Relaxed structures from a DFT study of the gas-phase oxidative addition Ni(CO)3 + SiH2Cl2 → Ni(SiH2Cl)Cl(CO)3

They can include metastable forms and fragments. Learned potentials proposed many of the starting structures.

A free molecule (3 C, 2 Cl, 2 H, 1 Ni, 3 O and 1 Si atoms, singlet), relaxed in ωB97X-D3(BJ):
12
pbc="F F F"
Ni -0.104 0.259 0.678
C 1.396 -0.731 1.147
O 2.299 -1.296 1.524
C 0.125 1.943 -0.071
O 0.256 3.005 -0.434
C -1.781 -0.506 0.754
O -2.818 -0.935 0.895
Cl -0.315 1.096 2.733
Si 0.065 -0.598 -1.384
H -0.984 -0.052 -2.276
H -0.022 -2.076 -1.355
Cl 1.883 -0.11 -2.21

An intermediate (3 C, 2 Cl, 2 H, 1 Ni, 3 O and 1 Si atoms, singlet), relaxed in ωB97X-D3(BJ):
12
pbc="F F F"
Ni -0.692 0.127 0.033
C -0.614 -1.444 -0.918
O -0.624 -2.431 -1.474
C -0.188 0.194 1.799
O 0.062 0.214 2.903
C -2.526 0.529 0.079
O -3.621 0.806 0.084
Cl 0.069 1.906 -1.154
Si 1.571 0.279 -0.417
H 2.316 1.295 0.343
H 1.975 0.008 -1.805
Cl 2.271 -1.482 0.528
